Relaxed structures: ZnInAlTe4

In ZnInAlTe4, every Zn atom was replaced by Mg, Cd or Hg. Each began in the structure of ZnInAlTe4, and the atoms and the lattice relaxed within its symmetry.

ZnInAlTe4 (I-4), relaxed in HISS+SOC (our DFT code):
{"group": "I-4", "cell": {"a": 6.168, "c": 11.934}, "sites": [["Al", "2d", 0, 0.5, 0.75], ["In", "2b", 0, 0, 0.5], ["Te", "8g", 0.2336, 0.2482, 0.1366], ["Zn", "2a", 0, 0, 0]]}

ZnInAlTe4 (I-4), relaxed in optB88-vdW (SIESTA):
{"group": "I-4", "cell": {"a": 6.195, "c": 12.02}, "sites": [["Al", "2d", 0, 0.5, 0.75], ["In", "2b", 0, 0, 0.5], ["Te", "8g", 0.2226, 0.2544, 0.1404], ["Zn", "2a", 0, 0, 0]]}

MgInAlTe4 (I-4), relaxed in HISS+SOC (our DFT code):
{"group": "I-4", "cell": {"a": 6.342, "c": 11.947}, "sites": [["Al", "2d", 0, 0.5, 0.75], ["In", "2b", 0, 0, 0.5], ["Mg", "2a", 0, 0, 0], ["Te", "8g", 0.2468, 0.7487, 0.3604]]}

CdInAlTe4 (I-4), relaxed in HISS+SOC (our DFT code):
{"group": "I-4", "cell": {"a": 6.35, "c": 11.958}, "sites": [["Al", "2d", 0, 0.5, 0.75], ["Cd", "2a", 0, 0, 0], ["In", "2b", 0, 0, 0.5], ["Te", "8g", 0.2437, 0.7495, 0.3588]]}

HgInAlTe4 (I-4), relaxed in HISS+SOC (our DFT code):
{"group": "I-4", "cell": {"a": 6.316, "c": 11.964}, "sites": [["Al", "2d", 0, 0.5, 0.75], ["Hg", "2a", 0, 0, 0], ["In", "2b", 0, 0, 0.5], ["Te", "8g", 0.2429, 0.7466, 0.3585]]}

HgInAlTe4 (I-4), relaxed in optB88-vdW (SIESTA):
{"group": "I-4", "cell": {"a": 6.331, "c": 12.059}, "sites": [["Al", "2d", 0, 0.5, 0.75], ["Hg", "2a", 0, 0, 0], ["In", "2b", 0, 0, 0.5], ["Te", "8g", 0.2337, 0.7359, 0.3532]]}

CdInAlTe4 (I-4), held on the lattice of ZnInAlTe4, relaxed in HISS+SOC (our DFT code):
{"group": "I-4", "cell": {"a": 6.167, "c": 11.936}, "sites": [["Al", "2d", 0, 0.5, 0.75], ["Cd", "2a", 0, 0, 0], ["In", "2b", 0, 0, 0.5], ["Te", "8g", 0.2368, 0.7413, 0.3565]]}
